Relaxed structures: amorphous SiO2/HfO2 with an oxide layer of 50% In and 50% Lu

Each slab has the added oxide between SiO2 below and HfO2 above. Learned potentials melted, quenched and relaxed it. DFT then relaxed only its middle, for up to 12 steps.

A slab (Hf24In4Lu4O108Si24), relaxed in r2SCAN:
164
Lattice="10.5 0 0 0 10.5 0 0 0 29" pbc="T T F"
O 7.487 4.775 5.229
O 4.785 4.361 5.338
O 6.222 2.207 5.501
O 2.153 3.563 5.698
O 9.976 4.324 5.662
O 9.567 6.902 5.694
Si 6.265 3.812 5.787
O 1.538 8.068 5.914
O 0.274 1.742 5.988
Si 8.825 5.439 5.992
O 9.984 9.557 6.083
O 6.051 10.086 6.061
O 8.296 1.01 6.155
Si 0.625 3.317 6.232
Si 3.409 4.463 6.221
O 2.889 5.972 6.243
O 4.306 8.141 6.318
Si 10.488 8.053 6.432
Si 6.728 1.001 6.485
Si 9.77 0.587 6.575
Si 2.859 7.511 6.683
Si 5.507 8.925 7.064
O 6.395 3.799 7.408
O 8.242 5.737 7.478
O 6.797 7.999 7.502
O 0.604 3.731 7.786
O 3.838 4.085 7.755
O 6.477 1.127 8.113
O 0.049 7.833 8.084
O 9.853 0.628 8.182
Si 7.15 6.618 8.295
O 2.609 7.785 8.266
Si 5.287 4.387 8.417
O 4.895 9.647 8.383
O 5.663 5.964 8.483
Si 1.288 8.269 9.039
Si 5.753 0.232 9.233
O 1.341 9.855 9.337
Si 0.264 0.539 9.487
Si 0.663 3.483 9.497
O 1.147 1.915 9.561
O 5.501 3.714 9.826
O 7.735 6.853 9.755
O 1.214 4.956 9.909
O 4.66 1.139 9.992
O 6.925 10.171 10.238
O 1.098 7.55 10.434
O 9.626 0.202 10.603
Si 4.931 2.543 10.755
O 10.261 3.288 11.005
Si 0.765 6.094 11.028
Si 8.259 10.038 11.167
O 3.533 3.127 11.328
Si 8.265 6.917 11.263
O 9.659 6.068 11.369
O 8.554 8.494 11.54
O 6.048 2.275 11.849
O 1.627 6.012 12.349
O 7.29 6.248 12.357
O 8.004 0.222 12.638
Si 0.139 2.873 12.561
Si 3.199 3.324 12.891
O 0.139 1.331 12.982
O 1.596 3.464 13.04
Lu 6.553 1.441 13.548
O 3.692 1.881 13.542
O 3.843 4.598 13.612
O 9.683 3.676 13.687
Lu 8.115 5.069 13.861
Lu 9.495 0.133 14.215
O 6.675 3.43 14.3
In 1.432 5.769 14.292
O 5.152 10.35 14.303
In 4.747 6.288 14.378
O 2.976 7.255 14.514
O 9.649 6.337 14.711
O 6.048 7.832 14.748
Si 3.886 0.883 14.782
O 10.227 8.908 15.072
O 2.645 0.028 15.254
Si 6.05 9.31 15.37
O 7.496 10.06 15.481
O 8.903 1.722 15.564
Si 9.987 7.513 15.782
O 4.687 1.812 15.89
O 1.139 4.487 15.869
Hf 9.887 3.47 16.017
In 2.612 8.574 16.02
O 5.101 5.132 16.087
Hf 6.081 3.433 16.163
O 8.079 4.476 16.171
O 1.006 7.102 16.263
O 5.269 9.476 16.802
O 9.129 7.413 17.173
In 8.268 0.558 17.401
O 0.073 2.267 17.52
O 6.458 1.668 17.614
O 3.162 6.934 17.572
O 10.063 10.014 17.738
Hf 1.456 5.613 17.751
O 6.442 6.912 17.817
O 2.712 9.729 17.782
O 2.918 1.699 17.94
O 3.097 4.419 17.865
O 9.972 4.746 17.851
Hf 4.592 0.584 17.991
O 6.419 4.304 18.057
Hf 8.094 5.737 18.098
Hf 4.729 5.754 18.194
Hf 1.204 0.63 18.302
O 0.885 7.217 18.983
O 8.458 1.988 19.201
Hf 9.825 8.496 19.161
Lu 2.846 8.266 19.35
O 7.95 9.703 19.339
Hf 3.024 3.136 19.409
Hf 10.076 3.247 19.354
Hf 6.422 8.273 19.375
O 4.816 1.989 19.533
Hf 6.652 2.886 19.453
O 8.265 7.173 19.594
O 4.858 9.806 19.598
O 1.292 4.562 19.709
O 4.725 7.174 19.67
O 1.181 1.988 19.803
O 8.234 4.48 19.803
O 1.069 9.756 19.839
O 4.643 4.523 19.871
O 2.951 3.395 21.463
O 6.453 3.392 21.462
O 9.948 3.393 21.46
O 2.955 8.645 21.467
O 6.449 8.643 21.461
O 9.95 8.642 21.464
O 2.951 0.672 21.659
O 6.449 0.671 21.66
O 9.95 0.669 21.658
O 2.951 5.923 21.658
O 6.451 5.92 21.655
O 9.951 5.921 21.658
Hf 1.2 4.81 21.945
Hf 4.701 4.808 21.944
Hf 8.2 4.808 21.944
Hf 1.2 10.059 21.948
Hf 4.7 10.057 21.949
Hf 8.198 10.058 21.946
Hf 2.95 2.145 23.048
Hf 6.45 2.145 23.049
Hf 9.949 2.146 23.046
Hf 2.953 7.394 23.05
Hf 6.451 7.395 23.046
Hf 9.951 7.395 23.049
O 1.197 3.442 23.419
O 4.702 3.44 23.42
O 8.2 3.442 23.422
O 1.2 8.691 23.424
O 4.704 8.69 23.426
O 8.198 8.691 23.42
O 1.2 1 23.473
O 4.699 0.998 23.475
O 8.201 1 23.47
O 1.202 6.249 23.472
O 4.702 6.247 23.471
O 8.201 6.249 23.47

A slab (Hf24In4Lu4O108Si24), relaxed in r2SCAN:
164
Lattice="10.5 0 0 0 10.5 0 0 0 29" pbc="T T F"
O 8.751 1.072 5.163
O 0.899 1.515 5.28
O 9.747 3.645 5.37
O 7.981 8.925 5.44
O 6.188 0.344 5.641
O 9.071 6.394 5.647
O 3.649 1.097 5.695
Si 9.928 2.061 5.751
Si 7.746 10.481 5.88
O 7.373 4.471 6.019
Si 8.949 4.845 6.152
Si 2.13 1.106 6.278
Si 8.864 7.868 6.322
O 10.311 8.581 6.401
Si 5.07 1.144 6.493
O 5.533 2.681 6.659
O 1.906 10.106 6.855
Si 6.373 3.944 7.17
O 9.815 1.931 7.38
O 2.064 2.247 7.412
O 8.029 0.079 7.486
O 5.334 5.141 7.511
Si 0.784 9.171 7.538
O 9.45 4.824 7.709
O 8.181 7.773 7.807
O 4.922 0.519 7.993
O 1.421 7.861 8.224
Si 9.256 0.728 8.318
O 7.304 3.575 8.463
O 10.433 10.126 8.55
O 3.167 4.187 8.66
Si 4.35 5.271 8.779
Si 2.384 2.801 8.875
O 3.718 6.763 8.859
Si 8.509 4.507 9.014
Si 8.134 7.482 9.373
Si 2.227 7.268 9.478
Si 4.708 0.948 9.564
O 1.024 3.123 9.611
O 7.981 5.901 9.644
O 3.225 1.64 9.656
O 8.898 1.079 9.864
O 9.525 8.041 9.943
O 5.266 4.902 10.044
O 6.844 8.161 10.068
O 5.727 1.944 10.302
O 9.176 3.781 10.284
O 1.668 5.953 10.275
O 4.908 10.013 10.355
O 1.698 8.447 10.583
Si 0.074 3.238 10.859
Si 6.208 9.298 11.012
Si 0.1 8.438 11.079
Si 9.141 0.719 11.48
O 7.367 10.323 11.497
Si 5.271 4.618 11.599
O 0.041 1.845 11.684
O 10.04 9.822 11.742
Si 1.161 5.883 11.836
O 4.01 3.69 12.009
O 0.554 4.34 11.986
O 0.041 7.085 12.03
In 6.444 1.691 12.208
O 6.612 3.895 12.232
O 5.261 6.07 12.269
O 5.574 8.66 12.393
O 8.455 1.659 12.684
O 2.283 6.082 12.93
Si 5.805 7.275 13.174
O 7.404 7.023 13.439
Si 3.78 2.999 13.454
In 7.856 4.966 13.502
O 4.761 1.634 13.614
O 2.354 2.253 13.613
O 2.304 9.685 13.874
Lu 0.142 2.622 13.984
Lu 2.781 7.607 14.254
O 9.634 4.584 14.412
O 4.895 7.183 14.512
O 4.137 4.037 14.622
O 9.19 10.002 14.633
O 0.492 7.451 14.741
In 3.078 0.732 14.987
Lu 8.503 7.979 15.096
Hf 0.639 9.472 15.125
O 0.856 1.03 15.45
O 6.759 4.828 15.355
O 1.33 3.709 15.527
O 8.932 2.417 15.643
Hf 4.723 5.437 15.843
Hf 0.607 5.608 15.829
O 2.653 6.2 15.93
O 9.104 6.221 16.328
O 6.874 8.379 16.289
O 2.285 8.92 16.295
Hf 9.044 0.586 16.485
Hf 8.379 4.169 16.497
O 9.851 9.052 16.75
O 3.235 1.531 17.078
Hf 1.294 2.562 17.179
O 10.292 4.121 17.444
O 4.604 7.387 17.387
O 7.514 0.556 17.584
O 4.515 4.74 17.571
Si 6.161 7.847 17.65
O 0.756 6.545 17.713
Hf 2.501 7.658 17.817
O 0.016 1.126 17.859
O 7.155 6.565 18.051
O 7.588 3.757 18.211
In 9.28 7.47 18.154
O 2.119 3.544 18.745
O 6.271 8.814 18.904
O 1.575 8.937 18.921
Hf 3.864 1.5 19.17
Hf 3.856 4.818 19.441
Lu 0.539 4.967 19.37
O 9.127 9.073 19.382
Hf 7.219 5.143 19.511
Hf 0.283 10.364 19.521
Hf 7.368 10.365 19.464
O 4.762 3.117 19.611
O 9.08 5.966 19.825
O 2.286 6.143 19.794
O 5.538 0.73 19.891
O 2.052 1.01 19.934
O 5.469 5.941 19.993
O 9.056 0.973 20.055
O 0.319 4.895 21.624
O 3.811 4.887 21.621
O 7.312 4.889 21.619
O 0.311 10.144 21.619
O 3.812 10.139 21.616
O 7.316 10.138 21.617
O 0.314 2.172 21.81
O 3.814 2.165 21.813
O 7.316 2.165 21.813
O 0.316 7.421 21.813
O 3.814 7.414 21.815
O 7.316 7.415 21.814
Hf 2.062 1.054 22.099
Hf 5.563 1.052 22.101
Hf 9.066 1.053 22.102
Hf 2.064 6.302 22.108
Hf 5.564 6.301 22.104
Hf 9.066 6.304 22.103
Hf 0.315 3.638 23.205
Hf 3.813 3.637 23.204
Hf 7.315 3.636 23.202
Hf 0.315 8.89 23.203
Hf 3.815 8.888 23.201
Hf 7.316 8.888 23.202
O 2.062 2.488 23.628
O 5.565 2.488 23.627
O 9.066 2.489 23.63
O 2.064 4.931 23.584
O 5.562 4.93 23.577
O 9.062 4.93 23.574
O 2.064 7.742 23.631
O 5.565 7.739 23.628
O 9.066 7.739 23.63
O 2.063 10.183 23.572
O 5.564 10.18 23.573
O 9.062 10.181 23.577

A slab (Hf24In4Lu4O108Si24), relaxed in r2SCAN:
164
Lattice="10.5 0 0 0 10.5 0 0 0 30" pbc="T T F"
O 8.5 3.417 5.391
O 6.526 1.433 5.91
Si 7.221 2.867 6.311
O 3.839 0.305 6.479
O 5.876 3.805 6.524
Si 9.366 3.855 6.781
Si 5.399 0.698 6.876
O 9.153 5.465 6.933
O 0.466 3.497 7.001
O 6.089 9.77 7.144
O 1.533 9.385 7.33
Si 2.679 0.043 7.627
O 3.312 3.668 7.624
O 8.234 2.994 7.663
O 7.688 7.738 7.721
Si 4.943 3.433 7.834
O 1.906 1.447 7.859
Si 1.785 3.06 7.926
O 5.182 1.82 8.066
Si 8.811 6.591 8.054
O 10.291 7.312 8.246
Si 6.584 8.789 8.311
Si 1.046 8.331 8.509
O 5.242 8.067 8.934
O 5.672 4.279 9.014
O 2.461 7.602 8.953
O 3.459 9.999 8.973
O 8.081 5.749 9.251
O 1.367 3.552 9.422
O 7.314 9.8 9.36
Si 3.756 8.474 9.505
O 0.505 9.265 9.723
Si 6.885 4.842 9.893
O 9.543 1.01 10.039
Si 8.389 10.457 10.434
O 7.466 3.488 10.55
Lu 0.631 2.196 10.816
O 2.16 0.814 10.908
O 6.187 5.824 11.024
O 3.515 8.819 11.12
Si 0.053 8.669 11.187
O 9.009 9.141 11.239
O 7.528 0.897 11.487
O 0.323 7.067 11.498
Si 7.758 2.465 11.745
Si 2.514 10.002 11.719
O 1.097 9.341 12.213
O 9.234 3.071 12.298
O 2.398 5.383 12.26
O 8.323 5.659 12.421
Si 6.82 6.248 12.433
O 4.384 3.616 12.715
Si 1.082 6.247 12.695
O 1.99 2.761 12.844
O 6.634 7.768 12.893
O 6.781 2.772 12.994
O 3.039 0.128 13.193
Si 2.896 4.121 13.18
Si 9.152 4.492 13.194
O 0.146 5.048 13.272
O 6.097 5.341 13.648
Si 5.669 3.691 13.659
Si 2.01 1.378 13.779
O 0.478 1.006 13.893
O 1.444 7.213 13.936
O 8.533 9.283 14.052
Si 7.087 8.636 14.228
O 6.029 9.827 14.596
O 8.5 4.324 14.655
O 2.968 4.413 14.728
O 2.8 1.529 15.185
In 3.794 9.991 15.242
Lu 9.894 10.283 15.217
O 5.739 3.505 15.268
O 7.195 7.388 15.418
Si 1.245 7.748 15.445
O 1.619 9.325 15.584
Hf 6.643 5.386 15.746
O 4.186 8.024 15.656
O 8.709 1.621 15.804
O 10.16 7.755 15.844
In 6.83 0.751 16.098
In 9.519 3.442 16.388
Lu 3.005 3.221 16.497
O 2.056 6.711 16.467
O 4.878 0.497 16.721
O 1.017 3.802 16.723
O 4.79 5.66 16.651
Si 3.7 6.937 16.681
O 8.214 9.728 16.788
O 8.227 5.32 16.895
Hf 8.652 7.724 17.093
O 2.986 1.721 18.342
O 3.735 7.104 18.296
O 6.734 1.403 18.373
O 9.808 6.512 18.439
O 3.195 4.363 18.508
Lu 1.086 5.195 18.498
O 6.781 6.773 18.465
O 9.663 8.929 18.527
O 10.088 1.099 18.579
O 9.687 3.848 18.578
O 3.085 9.547 18.611
O 6.489 4.157 18.665
O 6.467 9.421 18.732
Hf 4.814 0.202 18.774
Hf 8.309 0.047 18.921
In 1.432 0.243 18.916
Hf 4.907 5.453 18.979
Hf 8.221 5.305 19.075
O 1.444 6.868 19.9
Hf 6.574 2.678 20.107
Hf 3.014 2.869 20.076
Hf 3.086 8.093 20.086
O 4.801 1.632 20.195
Hf 10.078 2.588 20.17
Hf 10.134 7.846 20.158
Hf 6.562 8.028 20.179
O 8.29 1.545 20.37
O 1.218 4.114 20.422
O 4.861 6.824 20.437
O 1.377 1.644 20.473
O 8.325 6.8 20.486
O 4.76 4.129 20.582
O 1.232 9.297 20.553
O 4.766 9.387 20.574
O 8.284 9.367 20.607
O 8.233 4.045 20.655
O 10.03 2.962 22.25
O 3.029 8.206 22.242
O 6.529 8.21 22.247
O 3.028 2.954 22.251
O 6.524 2.958 22.254
O 10.029 8.211 22.251
O 3.03 0.233 22.445
O 6.531 0.237 22.44
O 10.03 0.238 22.437
O 3.029 5.48 22.439
O 6.53 5.484 22.441
O 10.028 5.489 22.448
Hf 1.276 4.37 22.733
Hf 4.779 4.365 22.732
Hf 8.28 4.372 22.735
Hf 1.279 9.62 22.729
Hf 4.781 9.619 22.729
Hf 8.28 9.621 22.729
Hf 3.03 1.703 23.835
Hf 6.53 1.703 23.835
Hf 10.031 1.705 23.831
Hf 3.03 6.953 23.826
Hf 6.53 6.956 23.83
Hf 10.03 6.959 23.836
O 1.276 2.997 24.207
O 4.775 2.998 24.211
O 8.281 2.997 24.205
O 1.282 8.249 24.202
O 4.779 8.248 24.201
O 8.279 8.25 24.203
O 1.278 0.555 24.258
O 4.782 0.556 24.256
O 8.281 0.555 24.257
O 1.281 5.808 24.259
O 4.779 5.807 24.253
O 8.277 5.808 24.264

A slab (Hf24In4Lu4O108Si24), relaxed in r2SCAN:
164
Lattice="10.5 0 0 0 10.5 0 0 0 29" pbc="T T F"
O 1.021 2.878 5.293
O 8.848 3.365 5.273
O 9.662 0.844 5.423
O 8.934 8.699 5.42
O 3.728 3.622 5.458
O 1.872 5.429 5.48
O 8.555 5.945 5.502
O 5.6 1.878 5.761
Si 10.038 2.383 5.813
O 6.349 4.383 5.755
Si 2.183 3.877 5.888
Si 7.954 4.515 6.019
O 3.03 7.819 6.107
Si 5.149 3.364 6.206
Si 9.135 7.288 6.222
Si 8.817 10.15 6.155
O 4.617 9.996 6.275
O 7.244 10.468 6.272
Si 1.817 6.752 6.435
O 0.26 7.228 6.399
Si 5.798 0.552 6.651
Si 4.233 8.568 6.942
O 5.679 7.827 7.137
O 10.024 2.492 7.441
O 2.139 3.711 7.509
O 8.171 4.303 7.634
O 8.223 7.359 7.58
O 9.385 9.998 7.656
O 4.959 3.397 7.834
O 2.187 6.271 7.946
O 5.723 0.973 8.233
Si 6.803 7.678 8.306
Si 9.48 3.697 8.382
O 0.044 4.913 8.485
Si 1.66 4.864 8.541
O 3.749 8.803 8.456
O 1.15 9.013 8.454
Si 10.202 9.527 8.937
Si 5.074 2.276 8.987
O 6.7 9.104 9.035
O 6.605 6.523 9.433
O 3.544 1.904 9.468
Si 2.512 8.892 9.46
O 9.117 8.547 9.823
O 9.442 3.137 9.906
O 2.379 4.624 9.929
O 10.313 0.141 10.14
O 5.655 3.068 10.246
Si 7.666 9.206 10.293
O 2.524 10.221 10.402
O 2.762 7.653 10.462
Si 2.701 1.29 10.703
O 7.793 0.235 10.754
O 1.356 2.171 10.844
Si 6.645 6.573 11.045
Lu 4.087 4.255 11.061
Si 10.427 2.863 11.183
Si 9.303 0.326 11.437
O 7.075 8.159 11.441
O 5.297 5.956 11.657
O 0.647 7.831 11.813
O 7.819 5.794 11.875
Si 2.154 7.376 11.946
O 3.53 1.602 12.092
O 9.604 1.767 12.07
O 0.13 4.175 12.077
O 2.216 5.777 12.421
Lu 9.308 7.426 12.53
O 9.124 9.698 12.562
O 5.12 3.418 12.917
O 3.005 8.128 13.101
Si 0.981 4.977 13.212
Si 4.64 1.883 13.28
In 6.485 4.898 13.338
O 5.661 0.671 13.551
O 10.411 5.98 13.92
O 1.803 3.999 14.2
Lu 7.459 9.7 14.169
O 8.493 7.877 14.435
O 5.03 5.494 14.702
O 3.981 2.163 14.783
O 7.653 5.425 15.027
Hf 2.882 7.966 15.043
O 5.601 8.544 14.997
Hf 3.478 4.237 15.236
O 0.903 8.052 15.258
O 9.462 0.106 15.428
Lu 4.789 0.208 15.677
O 2.856 9.81 15.716
Hf 9.698 6.915 15.798
O 8.267 2.533 15.902
O 2.799 6.112 15.901
O 6.991 0.251 15.985
Hf 6.121 6.827 15.961
Si 8.412 0.974 16.339
In 0.691 9.813 16.421
Hf 7.989 4.3 16.685
O 9.847 5.162 16.834
O 7.86 7.248 16.934
O 3.268 3.923 17.154
O 6.079 4.916 17.264
O 4.776 7.348 17.302
O 4.508 1.069 17.547
O 10.116 8.169 17.504
O 8.832 0.853 17.871
Hf 3.09 5.949 17.989
O 1.297 0.387 18.058
In 2.736 2.091 18.168
O 0.85 2.848 18.541
O 2.652 7.888 18.477
O 8.202 4.563 18.657
Hf 8.245 8.045 18.818
O 6.627 9.368 18.843
O 1.389 5.629 18.898
Hf 10.215 4.477 19.095
Hf 10.25 1.06 19.214
O 6.508 2.699 19.203
Hf 5.055 8.076 19.234
Hf 5.516 1.022 19.287
Hf 6.28 4.687 19.319
In 0.796 7.778 19.335
O 6.783 6.775 19.407
O 4.349 5.985 19.613
O 9.503 6.514 19.699
O 9.518 9.566 19.735
O 3.989 2.408 19.779
O 4.235 9.807 19.818
O 9.353 2.725 19.861
O 0.154 0.968 21.373
O 5.407 0.971 21.392
O 0.155 4.463 21.377
O 5.405 4.47 21.392
O 0.155 7.969 21.375
O 5.407 7.965 21.391
O 2.879 0.967 21.579
O 8.126 0.964 21.576
O 2.88 4.464 21.582
O 8.126 4.466 21.57
O 2.881 7.969 21.581
O 8.127 7.964 21.567
Hf 3.997 2.715 21.878
Hf 9.243 2.716 21.855
Hf 3.998 6.217 21.875
Hf 9.245 6.215 21.854
Hf 3.995 9.718 21.874
Hf 9.243 9.715 21.853
Hf 1.402 0.965 22.962
Hf 6.662 0.963 22.974
Hf 1.407 4.462 22.964
Hf 6.662 4.465 22.971
Hf 1.406 7.966 22.962
Hf 6.664 7.962 22.969
O 0.112 2.715 23.329
O 0.113 6.216 23.329
O 0.11 9.721 23.328
O 5.366 9.718 23.346
O 2.554 2.713 23.399
O 5.368 2.719 23.351
O 7.81 2.716 23.387
O 2.553 6.215 23.391
O 5.366 6.217 23.351
O 7.811 6.215 23.385
O 2.552 9.716 23.395
O 7.81 9.709 23.388

A slab (Hf24In4Lu4O108Si24), relaxed in r2SCAN:
164
Lattice="10.5 0 0 0 10.5 0 0 0 29" pbc="T T F"
O 0.058 4.29 5.141
O 0.013 8.662 5.133
O 9.067 2.102 5.25
O 8.322 10.027 5.212
O 1.52 6.485 5.384
O 8.272 7.332 5.407
O 6.614 1.457 5.531
O 2.605 4.09 5.506
O 2.578 8.879 5.473
O 8.034 4.657 5.603
Si 9.26 3.594 5.81
Si 9.034 8.709 5.782
Si 8.101 0.973 5.886
Si 1.323 4.971 5.881
Si 1.286 8.006 5.861
O 4.821 10.1 5.896
O 4.25 2.17 5.99
O 4.728 7.453 6.027
O 4.949 4.838 6.329
Si 3.943 8.838 6.323
Si 5.319 1.043 6.386
Si 3.852 3.66 6.418
Si 8.076 6.075 6.41
Si 5.199 6.271 7.033
O 6.773 6.34 7.294
O 9.481 3.463 7.427
O 9.126 8.83 7.407
O 8.233 0.871 7.508
O 1.112 4.947 7.509
O 9.29 6.03 7.492
O 1.049 8.034 7.474
O 3.565 8.89 7.902
O 5.707 0.946 7.976
O 3.523 3.583 7.979
Si 10.117 4.784 8.131
Si 10.39 8.672 8.41
O 4.507 6.543 8.48
Si 7.152 0.854 8.727
O 1.491 1.993 8.755
O 0.359 10.166 8.758
Si 4.291 8.009 9.007
O 5.807 8.574 9.082
Si 2.677 3.076 9.261
O 7.258 2.329 9.491
Si 1.141 0.69 9.679
O 9.924 4.718 9.715
O 10.137 7.867 9.803
O 7.417 10.296 9.914
O 6.205 4.878 10.018
O 1.919 4.258 10.081
O 3.673 2.5 10.418
O 3.49 8.125 10.386
Si 6.188 9.378 10.423
O 2.362 0.005 10.48
Si 6.78 3.488 10.509
O 0.164 1.261 10.805
Si 0.578 4.649 10.866
O 4.914 10.262 10.895
Si 3.443 9.569 11.193
Lu 7.342 6.226 11.349
Si 10.427 7.563 11.413
O 0.682 6.099 11.508
O 6.452 8.26 11.535
O 7.913 4.037 11.598
O 5.903 2.654 11.719
Si 4.239 2.599 11.957
O 0.171 3.603 12.065
O 9.011 7.377 12.196
O 0.881 8.55 12.191
Si 0.078 1.897 12.252
O 9.105 1.48 12.741
O 3.863 4.031 12.66
O 3.442 9.07 12.728
O 3.83 1.415 12.933
Hf 7.681 2.693 13.171
O 6.624 6.43 13.328
In 5.236 8.135 13.332
O 1.187 1.793 13.375
Lu 1.873 7.911 13.977
O 2.144 5.503 14.09
Si 3.437 4.492 14.193
O 6.565 9.315 14.317
Lu 0.674 3.775 14.447
O 8.465 4.045 14.424
Lu 8.378 8.056 14.381
O 6.54 1.966 14.531
Hf 2.872 1.095 14.739
O 1.549 9.95 14.745
O 2.734 3.19 14.945
O 4.67 5.011 15.042
In 6.672 5.174 15.036
O 10.411 7.293 15.008
O 3.951 7.807 14.981
O 10.007 1.977 15.409
O 8.867 9.837 15.406
O 4.508 0.458 15.559
Hf 6.505 0.312 15.675
O 6.918 7.053 16.055
Hf 0.161 10.445 16.052
O 10.454 4.632 16.344
Hf 8.955 3.172 16.541
Hf 5.068 7.827 16.601
O 1.729 1.231 16.684
Hf 0.214 6.598 16.848
O 7.374 4.466 16.865
O 7.628 1.585 17.018
O 0.771 8.804 17.194
O 6.104 9.479 17.261
O 2.039 6.573 17.531
O 5.087 6.147 17.854
O 9.06 6.654 18.039
O 3.919 8.686 18.114
O 9.85 2.437 18.225
Hf 7.092 5.878 18.276
O 9.202 9.861 18.479
In 1.427 2.113 18.56
Hf 8.393 1.063 18.795
Hf 1.994 8.72 18.8
In 3.328 5.622 18.859
O 6.907 7.785 19.254
Hf 5.473 9.296 19.339
O 1.77 0.189 19.441
O 2.409 3.828 19.434
Hf 9.07 8.113 19.533
O 6.579 0.45 19.55
O 7.197 4.482 19.631
O 0.47 7.85 19.812
O 2.894 7.219 20.086
O 8.611 1.674 20.725
O 3.859 9.887 20.823
O 0.73 2.167 20.906
O 0.467 5.454 21.118
O 8.654 6.539 21.128
O 5.237 5.753 21.245
O 8.826 9.37 21.184
O 6.142 9.128 21.326
Hf 2.031 0.577 21.526
Hf 1.745 3.922 21.49
Hf 6.729 4.235 21.511
Hf 7.171 0.473 21.593
O 6.034 2.313 21.666
Hf 1.637 7.184 21.747
O 1.179 9.153 21.862
O 3.058 2.473 22.017
Hf 7.309 7.657 22.273
Hf 9.729 2.158 22.436
O 2.673 5.379 22.496
O 8.362 3.653 22.558
Hf 9.517 5.466 22.653
Hf 4.517 9.293 22.729
Hf 9.901 9.437 22.895
O 0.549 0.709 23.046
O 7.239 5.729 22.96
O 3.22 7.707 22.955
O 8.551 0.615 23.102
Hf 4.644 2.064 23.099
O 0.325 3.847 23.079
Hf 4.527 5.966 23.059
O 0.1 7.126 23.139
O 5.835 0.374 23.219
O 3.322 0.355 23.259
O 5.605 7.679 23.492
O 4.974 4.014 23.574
O 8.368 8.415 23.666

A slab (Hf24In4Lu4O108Si24), relaxed in r2SCAN:
164
Lattice="10.5 0 0 0 10.5 0 0 0 29" pbc="T T F"
O 4.976 3.59 5.33
O 7.311 4.863 5.382
O 5.118 6.359 5.391
O 6.064 8.851 5.443
O 5.819 0.955 5.532
O 8.697 2.614 5.637
O 8.28 0.032 5.663
O 0.345 1.408 5.709
O 3.318 1.573 5.809
Si 5.746 4.946 5.847
O 3.46 8.271 6.046
Si 4.845 2.131 6.082
O 9.864 5.05 6.14
Si 5.002 7.804 6.12
Si 6.719 10.214 6.067
Si 9.296 1.217 6.213
Si 8.514 4.124 6.194
Si 1.825 1.175 6.387
O 1.703 10.051 6.392
O 1.164 7.209 6.598
Si 2.095 8.552 6.872
Si 0.31 5.913 7.172
O 5.679 4.941 7.48
O 5.481 2.404 7.592
O 1.847 2.175 7.675
O 7.958 3.794 7.691
O 5.318 7.782 7.72
O 6.62 9.999 7.705
O 9.252 0.925 7.842
O 1.253 4.799 7.904
Si 6.4 3.652 8.164
O 9.771 6.56 8.197
O 2.117 8.838 8.471
Si 1.799 3.466 8.653
Si 5.643 9.071 8.654
O 8.858 8.914 8.871
O 4.357 10.012 8.972
Si 8.998 0.037 9.165
O 3.282 3.84 9.153
Si 9.293 7.373 9.489
Si 2.888 9.763 9.55
O 2.213 0.706 9.687
O 5.929 3.694 9.736
O 0.746 2.913 9.763
O 7.793 0.691 10.024
O 6.115 8.74 10.135
O 10.275 0.301 10.19
O 7.917 6.978 10.209
Si 4.404 3.682 10.32
Si 0.935 1.418 10.373
O 10.337 6.9 10.738
O 2.837 9.096 11.024
O 3.988 2.31 11.096
Si 7.105 8.024 11.177
O 4.132 4.841 11.426
Si 7.738 0.589 11.662
O 8.156 9.299 11.746
O 1.385 1.713 11.902
O 9.474 4.299 11.907
O 1.542 5.095 11.889
Si 10.471 5.587 11.967
O 6.278 0.659 12.228
O 8.769 1.688 12.34
Si 2.942 1.996 12.278
O 6.472 7.115 12.284
Si 2.997 4.897 12.594
Si 2.938 9.49 12.597
Lu 10.071 8.453 12.727
O 3.393 0.579 12.911
Si 8.816 3.258 13.078
O 2.983 3.307 13.296
O 10.236 6.482 13.258
O 4.16 8.805 13.325
O 1.487 9.312 13.268
O 7.287 3.635 13.453
O 3.443 5.987 13.667
Lu 5.478 0.005 14.009
In 5.441 7.245 13.992
O 9.743 3.386 14.397
O 6.745 8.843 14.521
O 9.606 9.003 14.582
O 7.139 0.912 15.127
O 4.585 1.523 15.249
In 6.431 2.89 15.153
Lu 0.966 9.817 15.443
Hf 3.101 2.847 15.678
O 4.839 4.23 15.702
In 2.822 6.347 15.696
Hf 8.08 9.77 15.709
O 1.792 4.481 15.806
O 4.602 7.486 15.798
O 9.759 0.479 16.067
O 1.228 7.631 16.056
O 1.712 1.496 16.16
In 10.218 4.336 16.191
O 6.598 2.82 17.293
O 6.498 9.529 17.297
O 9.505 5.982 17.367
O 8.918 8.956 17.422
O 9.503 2.851 17.511
O 6.489 6.128 17.513
O 3.886 9.572 17.534
O 3.856 2.735 17.558
O 3.791 5.996 17.613
Lu 5.291 0.867 17.699
Hf 0.091 1.141 17.726
O 0.986 9.678 17.667
Hf 5.34 4.471 17.784
Hf 0.015 7.759 17.75
Hf 5.265 7.867 17.785
O 1.614 4.295 18.881
Hf 8.038 2.723 19.015
Hf 8.043 6.019 19.049
O 1.569 7.631 19.031
Hf 2.643 9.634 19.033
O 6.919 0.892 19.1
O 1.622 1.081 19.089
Hf 7.857 9.546 19.082
Hf 2.749 2.692 19.224
Hf 2.643 5.952 19.227
O 6.794 4.338 19.259
O 6.79 7.859 19.276
O 9.404 0.805 19.368
O 4.088 0.842 19.541
O 4.077 7.859 19.514
O 4.155 4.359 19.586
O 9.231 4.381 19.637
O 9.377 7.739 19.551
O 2.961 2.591 21.207
O 8.212 2.587 21.207
O 2.964 6.084 21.202
O 8.211 6.089 21.202
O 2.961 9.601 21.2
O 8.21 9.6 21.198
O 0.237 2.59 21.406
O 5.487 2.586 21.396
O 0.234 6.087 21.399
O 5.485 6.082 21.403
O 0.234 9.591 21.396
O 5.484 9.586 21.399
Hf 4.368 0.837 21.688
Hf 9.618 0.839 21.691
Hf 4.368 4.333 21.693
Hf 9.62 4.336 21.694
Hf 4.374 7.835 21.689
Hf 9.621 7.839 21.686
Hf 1.705 2.588 22.793
Hf 6.952 2.584 22.789
Hf 1.706 6.087 22.785
Hf 6.956 6.083 22.788
Hf 1.705 9.591 22.783
Hf 6.957 9.588 22.785
O 0.552 0.836 23.217
O 2.994 0.839 23.162
O 5.801 0.837 23.214
O 8.243 0.836 23.163
O 0.556 4.34 23.22
O 2.996 4.338 23.166
O 5.804 4.332 23.218
O 8.244 4.338 23.162
O 0.559 7.839 23.208
O 2.998 7.84 23.155
O 5.809 7.834 23.214
O 8.248 7.84 23.155
